Relaxed surfaces of IFCa5Si2 (I4/mcm)

Miller indices refer to the conventional cell with roughly a = 8.3 Å, c = 14.0 Å. A slab's termination, or an adsorbate's site, needn't be the most stable one. Unless it was free, the lattice is the bulk crystal's, which may come from another functional.

A (001) slab (20 Ca, 4 F, 4 I and 8 Si atoms), relaxed in r2SCAN:
36
Lattice="8.5182 0 0 0 8.5182 0 0 0 28.5506" pbc="T T F"
I 0 0 7.677
F 0 4.259 7.689
Ca 0.997 2.963 9.096
Ca 7.521 5.555 9.096
Ca 5.604 1.097 9.281
Ca 2.915 7.421 9.281
Si 2.895 1.438 10.825
Si 5.623 7.08 10.825
Ca 4.259 4.259 10.865
Ca 0 0 10.959
Si 7.099 2.86 10.953
Si 1.419 5.658 10.953
Ca 1.172 3.13 12.527
Ca 7.347 5.388 12.527
Ca 5.387 1.178 12.588
Ca 3.131 7.341 12.588
I 0 0 14.281
F 4.259 0 14.276
F 0 4.259 14.274
I 4.259 4.259 14.269
Ca 3.087 1.129 16.023
Ca 7.391 3.082 15.963
Ca 1.128 5.437 15.963
Ca 5.431 7.389 16.023
Si 5.678 1.399 17.598
Ca 4.259 4.259 17.592
Si 2.84 7.119 17.598
Ca 0 0 17.686
Si 1.364 2.821 17.725
Si 7.154 5.697 17.725
Ca 7.174 3.162 19.269
Ca 1.345 5.356 19.269
Ca 3.262 1.296 19.454
Ca 5.256 7.222 19.454
F 4.259 0 20.861
I 4.259 4.259 20.874

A (101) slab (20 Ca, 4 F, 4 I and 8 Si atoms), relaxed in r2SCAN with the first 15 atoms held:
36
Lattice="8.5182 0 0 -4.2591 7.9943 0 0 0 29.3504" pbc="T T F"
Si 1.41 2.705 12.307
Ca 3.107 0.39 12.856
F 0 6.319 12.916
I 4.259 6.319 12.916
Ca -1.152 4.253 12.977
Si 5.669 1.938 13.526
Ca 3.107 3.211 14.632
Ca 0 1.187 14.719
Ca 1.152 7.157 14.806
Si 2.85 0.436 15.912
I 0 4.05 16.521
F 4.259 4.05 16.521
Ca -3.107 6.115 16.46
Ca 5.411 1.984 16.582
Si 2.85 7.663 17.13
Ca 5.222 3.477 7.717
Ca 0.262 5.613 7.733
Si 2.913 4.887 8.717
I 4.136 0.584 9.109
Ca 1.271 2.561 9.293
Ca -3.335 6.515 9.369
F 0.202 0.596 9.5
Si -1.387 4.249 9.793
Ca 1.248 5.447 11.108
Ca 7.379 1.41 11.163
Ca 4.28 3.417 11.179
Ca 0.027 6.965 18.216
Ca 1.107 1.058 18.284
Ca 3.203 4.855 18.652
Si -2.785 6.322 19.49
F -0.32 1.829 19.942
I 4.37 1.98 19.912
Ca -1.101 3.922 20.08
Ca 3.044 7.759 20.234
Si 1.141 5.594 20.667
Ca -0.976 7.228 21.524

A (213) slab (40 Ca, 8 F, 8 I and 16 Si atoms), relaxed in r2SCAN with the first 24 atoms held:
72
Lattice="9.0581 0 0 4.0052 18.6214 0 0 0 26.4887" pbc="T T F"
Si 6.008 18.177 11.383
I 6.532 0.543 11.629
F 8.534 9.854 11.629
Ca 10.899 9.872 11.556
Ca 9.816 5.315 11.675
Ca 4.005 12.777 12.357
Ca 3.248 1.617 13.039
I 6.532 6.388 13.085
F 8.534 15.699 13.085
Ca 6.169 15.681 13.158
Si 2.003 7.376 13.331
Ca 4.331 9.337 13.707
Ca 0 0 13.812
Si 0.677 3.106 13.802
Ca 3.248 4.779 13.826
Ca 9.816 13.842 13.798
Si 12.386 15.515 13.822
Ca 8.732 9.285 13.917
Si 11.061 11.245 14.294
F 4.529 2.922 14.54
Ca 6.894 2.941 14.466
I 6.532 12.233 14.54
Ca 9.816 17.004 14.585
Ca 9.058 5.845 15.267
Ca 10.977 18.036 7.572
Ca 4.426 4.175 7.893
Ca 4.578 8.661 7.941
Ca 8.147 4.642 7.965
Si 8.566 16.586 7.985
Si 6.609 2.233 8.077
Ca 7.709 13.758 8.239
Si 6.338 10.802 8.596
Ca 5.803 16.827 8.67
F 12.613 16.997 8.692
Si 5.995 6.345 8.772
I 10.44 7.662 8.859
Ca 4.191 12.578 8.949
Ca 4.193 0.9 9.374
Ca 7.417 8.505 9.983
F 8.597 4.151 10.215
I 10.24 13.022 10.332
Si 5.83 14.356 10.506
Ca 6.277 3.859 10.565
Ca 0.629 2.083 10.657
Si 4.766 10.14 10.674
Si 3.298 3.732 10.81
Ca 3.946 6.788 10.831
Ca 8.326 16.239 10.81
Ca 3.55 16.366 10.938
Ca 7.207 11.779 11.197
F 4.571 8.79 16.024
Ca 3.324 13.3 16.023
Ca 2.177 8.734 16.154
I 6.536 18.433 16.242
Ca 5.794 6.835 16.336
Si 6.966 0.485 16.364
Ca 9.468 2.398 16.667
Ca 12.396 16.486 16.704
Ca 4.73 2.522 16.838
Si 8.223 8.58 16.755
Si 9.652 14.809 16.773
Ca 9.327 11.678 16.877
Si 7.049 4.381 17.199
F 4.723 14.74 17.227
I 2.575 5.45 17.441
Ca 5.915 10.27 17.351
Ca 6.858 14.217 17.568
Ca 9.156 17.427 18.02
Ca 8.517 6.398 18.601
I 3.015 10.849 18.553
F 9.444 2.02 18.826
Ca 7.339 1.969 19.007

A (001) slab (20 Ca, 4 F, 4 I and 8 Si atoms), relaxed in r2SCAN with the first 18 atoms held:
36
Lattice="8.5182 0 0 0 8.5182 0 0 0 26.8348" pbc="T T F"
Ca 0 0 10.893
Si 5.669 1.41 10.893
Si 1.41 2.85 10.893
Ca 4.259 4.259 10.893
Si 7.109 5.669 10.893
Si 2.85 7.109 10.893
Ca 3.107 1.152 12.56
Ca 7.366 3.107 12.56
Ca 1.152 5.411 12.56
Ca 5.411 7.366 12.56
I 0 0 14.275
F 4.259 0 14.275
F 0 4.259 14.275
I 4.259 4.259 14.275
Ca 5.411 1.152 15.991
Ca 1.152 3.107 15.991
Ca 7.366 5.411 15.991
Ca 3.107 7.366 15.991
I 0 0 7.691
F 4.259 0 7.663
F 0 4.259 7.663
I 4.259 4.259 7.691
Ca 3.041 1.218 8.922
Ca 7.3 3.041 8.922
Ca 1.218 5.477 8.922
Ca 5.477 7.3 8.922
Ca 0 0 17.658
Si 2.869 1.39 17.707
Si 7.128 2.869 17.707
Ca 4.259 4.259 17.658
Si 1.39 5.65 17.707
Si 5.65 7.128 17.707
Ca 5.476 1.217 19.353
Ca 1.217 3.042 19.353
Ca 7.301 5.476 19.353
Ca 3.042 7.301 19.353
